Relaxed structures: I-42d AgGaSe2(110) on P4mm BaTiO3(110)

1 cell of AgGaSe2(110) on 2 of BaTiO3(110), with [1-11] along [1-11]; the film is strained by +2.7% and −4.5% in the plane and +0.4% along its normal. The learned potential PET-MAD placed the film on the substrate, for up to three pairs of terminations. DFT then relaxed up to 6 Å on each side of the interface, with the rest of the substrate held and the rest of the film rigid, and the same atoms of each slab alone.

The interface (11 Ag, 14 Ba, 11 Ga, 42 O, 22 Se and 14 Ti atoms), relaxed in r2SCAN+rVV10:
114
Lattice="4.0379 5.6231 0 -4.0379 5.6231 0 0 0 56" pbc="T T F"
O -2.065 7.019 6.535
O 1.973 7.019 6.535
Ba -0.002 5.618 7.557
Ba -0.002 11.241 7.557
O -0.074 2.929 7.718
O -0.074 8.552 7.718
Ti -1.979 8.215 7.799
Ti 2.059 8.215 7.799
O -2.082 4.353 9.042
O 1.956 4.353 9.042
O -2.053 7.079 9.206
O 1.985 7.079 9.206
Ti -1.935 5.542 10.512
Ti 2.103 5.542 10.512
O -0.091 5.612 10.51
O 3.947 5.612 10.51
Ba 0.016 2.79 10.555
Ba 0.016 8.413 10.555
O -2.063 4.217 11.938
O 1.974 4.217 11.938
O -2.064 7.029 11.938
O 1.974 7.029 11.938
Ti -1.951 2.812 13.343
O -0.085 2.812 13.343
Ba -4.025 5.623 13.343
Ba 0.013 5.623 13.343
Ti -1.951 8.435 13.343
O -0.085 8.435 13.343
O -2.063 4.217 14.749
O 1.974 4.217 14.749
O -2.064 7.029 14.749
O 1.974 7.029 14.749
Ba 0.013 2.812 16.155
Ti -1.951 5.623 16.155
O -0.085 5.623 16.155
Ti 2.087 5.623 16.155
O 3.953 5.623 16.155
Ba 0.013 8.435 16.155
O -2.063 4.217 17.561
O 1.974 4.217 17.561
O -2.064 7.029 17.561
O 1.974 7.029 17.561
Ti -1.951 2.812 18.967
O -0.085 2.812 18.967
Ba -4.025 5.623 18.967
Ba 0.013 5.623 18.967
Ti -1.951 8.435 18.967
O -0.085 8.435 18.967
O -2.066 7.054 20.342
O -2.058 4.243 20.411
O 1.975 4.235 20.403
O 1.969 7.076 20.362
Ba 0.016 2.831 21.746
Ba 0.02 8.448 21.743
Ti -1.926 5.618 21.793
Ti 2.105 5.565 21.803
O 3.941 5.646 21.788
O -0.097 5.66 21.793
O -2.081 7.13 23.054
O 2.002 7.102 23.178
O -2.078 4.397 23.331
O 1.939 4.397 23.262
Ti -1.946 2.765 24.43
O -0.084 8.516 24.414
O -0.089 2.934 24.512
Ti -1.928 8.283 24.479
Ba -0.019 0.093 24.776
Ba 0.049 5.684 24.889
O -2.054 7.043 25.723
O 1.891 7.366 25.983
Se -0.249 9.697 27.459
Ga 1.566 8.216 27.641
Se -0.515 4.045 27.711
Ag 1.665 2.632 27.759
Se 1.633 6.711 29.513
Ga -0.341 5.362 29.726
Ag -0.309 10.726 29.818
Se -2.291 6.757 29.889
Se -0.229 3.976 31.706
Ag 1.745 7.993 31.785
Ga 1.672 2.513 31.864
Se -0.405 9.499 32.064
Se -2.47 6.761 33.845
Ag -0.348 5.258 33.988
Ga 3.689 5.326 33.983
Se 1.772 6.764 34.118
Se -0.247 9.576 35.97
Ag 1.669 2.453 36.104
Ga 1.666 8.134 36.107
Se -0.454 3.949 36.246
Se 1.568 6.761 38.092
Ga -0.349 5.326 38.23
Ag 3.691 5.258 38.235
Se -2.266 6.764 38.366
Se -0.247 3.953 40.217
Ga 1.666 2.511 40.355
Ag 1.669 8.076 40.351
Se -0.454 9.572 40.493
Se -2.47 6.761 42.34
Ag -0.348 5.258 42.483
Ga 3.689 5.326 42.478
Se 1.772 6.764 42.613
Se -0.234 9.601 44.513
Ag 1.671 2.471 44.575
Ga 1.683 8.144 44.588
Se -0.462 3.984 44.741
Se 1.645 6.659 46.488
Ga -0.402 5.414 46.718
Se -2.404 6.753 46.836
Ag -0.38 10.555 47.03
Ga 1.814 3.024 48.277
Ag 1.54 8.507 48.257
Se -0.231 4.143 48.739
Se -0.463 9.532 49.438

The strained slab of I-42d AgGaSe2(110) alone (11 Ag, 11 Ga and 22 Se atoms), relaxed in r2SCAN+rVV10:
44
Lattice="4.0379 5.6231 0 -4.0379 5.6231 0 0 0 35.84" pbc="T T F"
Se -0.221 9.492 6.703
Se -0.468 4.132 7.416
Ag 1.802 2.913 7.916
Ga 1.53 8.624 7.889
Ag -0.285 10.543 9.083
Se 1.728 6.729 9.322
Ga -0.285 5.395 9.441
Se -2.323 6.664 9.66
Se -0.235 3.977 11.414
Ga 1.659 2.518 11.571
Ag 1.657 8.1 11.571
Se -0.472 9.614 11.632
Se -2.455 6.757 13.536
Ag -0.333 5.255 13.679
Ga 3.703 5.323 13.675
Se 1.787 6.761 13.81
Se -0.232 9.573 15.661
Ag 1.684 2.45 15.795
Ga 1.68 8.131 15.799
Se -0.44 3.946 15.937
Se 1.583 6.757 17.784
Ga -0.335 5.323 17.922
Ag 3.705 5.255 17.927
Se -2.251 6.761 18.057
Se -0.232 3.949 19.909
Ga 1.68 2.508 20.046
Ag 1.684 8.073 20.043
Se -0.44 9.569 20.185
Se -2.455 6.757 22.031
Ag -0.333 5.255 22.174
Ga 3.703 5.323 22.169
Se 1.787 6.761 22.304
Se -0.219 9.598 24.204
Ag 1.686 2.468 24.266
Ga 1.698 8.141 24.279
Se -0.447 3.981 24.432
Se 1.66 6.656 26.18
Ga -0.387 5.411 26.41
Se -2.389 6.75 26.527
Ag -0.365 10.552 26.721
Ag 1.555 8.504 27.949
Ga 1.829 3.021 27.969
Se -0.217 4.14 28.431
Se -0.448 9.529 29.13
